Relaxed structures from a DFT study of the reaction (O)2HfCl2* + H2O → (O)2HfCl(OH)* + HCl (co-reactant's ligand exchange; following O-H* + HfCl4 → O-HfCl3* + HCl and then O-H* + O-HfCl3* → (O)2HfCl2* + HCl; the grafted Hf is bonded to two O of the surface) on hydroxylated monoclinic HfO2(-111), with 2.3 terminal OH and 2.3 bridging OH per nm²

They can include metastable forms and reference structures, such as a clean host or a free molecule. Learned potentials proposed many of the starting structures, and made any amorphous part.

A slab (ClH11Hf37O79), relaxed in r2SCAN+rVV10 with the first 45 atoms held:
128
Lattice="11.8704 0 0 -4.9449 11.0328 0 0 0 27.5" pbc="T T F"
H 5.751 0.775 6.004
H 0.148 4.439 6
H 6.411 8.122 6.001
O 6.536 0.742 6.556
O 0.933 4.409 6.553
O 7.196 8.091 6.554
H 7.313 2.317 6.789
H 1.708 5.995 6.787
H -3.897 9.674 6.787
O 7.827 3.063 7.194
O 2.221 6.74 7.193
O -3.384 10.418 7.194
O 10.59 0.437 7.717
O 4.985 4.115 7.717
O -0.62 7.793 7.717
O 4.18 0.523 7.891
O -1.425 4.201 7.891
O 4.84 7.878 7.891
O 1.743 1.992 8.309
Hf 9.5 2.307 8.263
O 8.008 5.67 8.308
Hf 3.895 5.984 8.263
O 2.403 9.348 8.307
Hf -1.71 9.662 8.263
Hf 6.26 0.164 8.485
O 8.253 0.694 8.528
Hf 3.756 2.563 8.468
Hf 0.655 3.841 8.484
O 2.648 4.372 8.528
Hf -1.849 6.241 8.467
Hf 6.92 7.519 8.484
O -2.957 8.05 8.527
Hf 4.416 9.918 8.467
Hf 0.508 0.409 8.787
Hf 6.774 4.087 8.787
Hf 1.168 7.764 8.787
O 5.817 2.116 9.188
O 0.213 5.793 9.187
O 6.478 9.47 9.187
O -0.556 2.245 9.378
O 5.71 5.923 9.378
O 0.104 9.6 9.378
O 8.502 3.201 9.728
O 2.897 6.879 9.728
O -2.708 10.556 9.728
O 3.705 2.773 10.435
O -1.908 6.443 10.432
O 4.357 10.125 10.438
O 6.618 0.154 10.791
O 1.013 3.831 10.79
O 7.268 7.508 10.786
O 0.208 0.297 10.946
O 6.469 3.975 10.936
O 0.857 7.648 10.932
Hf 5.497 1.973 11.297
Hf -0.114 5.657 11.297
Hf 6.137 9.345 11.315
Hf -0.262 2.278 11.545
Hf 6.001 5.954 11.537
Hf 0.386 9.637 11.523
O 4.22 0.413 11.599
O -1.382 4.093 11.607
O 4.886 7.761 11.624
O 9.634 1.685 11.688
O 4.025 5.358 11.682
Hf 2.912 7.168 11.743
O -1.594 9.032 11.668
Hf 8.512 3.498 11.751
Hf -2.7 10.843 11.76
Hf 8.379 0.118 12.011
Hf 2.76 3.791 11.988
Hf -2.859 7.472 11.981
O 8.02 5.48 12.346
O 2.409 9.143 12.325
O 1.791 1.787 12.351
O 7.245 1.953 12.512
O 1.643 5.639 12.509
O -3.988 9.298 12.527
O 4.557 3.004 12.848
O -1.075 6.677 12.844
O 5.199 10.338 12.879
O -0.23 2.58 13.555
O 5.976 6.187 13.594
O 0.347 9.89 13.559
O 8.791 3.566 13.911
O -2.393 10.867 13.934
O 3.226 7.243 13.952
O 2.436 3.655 14.086
O -3.211 7.327 14.081
O 3.069 11 14.097
Hf 2.057 9.015 14.444
Hf 1.486 1.678 14.505
Hf 7.749 5.349 14.516
O 5.592 1.378 14.732
O -0.002 5.073 14.725
Hf 7.591 1.935 14.811
Hf 4.498 3.186 14.813
Hf 1.982 5.598 14.806
Hf -1.126 6.884 14.807
O 6.153 8.747 14.845
Hf -3.641 9.269 14.809
O 0.248 0.09 14.945
Hf 5.163 10.613 14.903
Hf -1.249 3.479 15.013
O 6.506 3.76 15.03
O 0.881 7.422 14.964
Hf 5.02 7.072 15.052
Hf -0.579 10.8 15.07
O 9.699 1.607 15.23
O 4.051 5.225 15.425
O -1.57 8.906 15.401
O 3.268 1.653 15.588
O -2.334 5.344 15.577
O 3.655 9.136 15.782
O 0.413 2.703 16.083
O 6.697 6.358 16.113
O 1.087 9.997 16.07
H 0.92 3.441 16.509
H 7.203 7.122 16.51
O 7.476 1.297 16.714
O 1.682 5.035 16.732
O 7.973 8.634 16.716
Hf 2.693 10.506 17.229
H 2.462 4.989 17.291
H -3.113 8.59 17.268
Cl 5.195 10.713 17.611
O 2.093 10.1 19.005
H 1.859 10.416 19.874
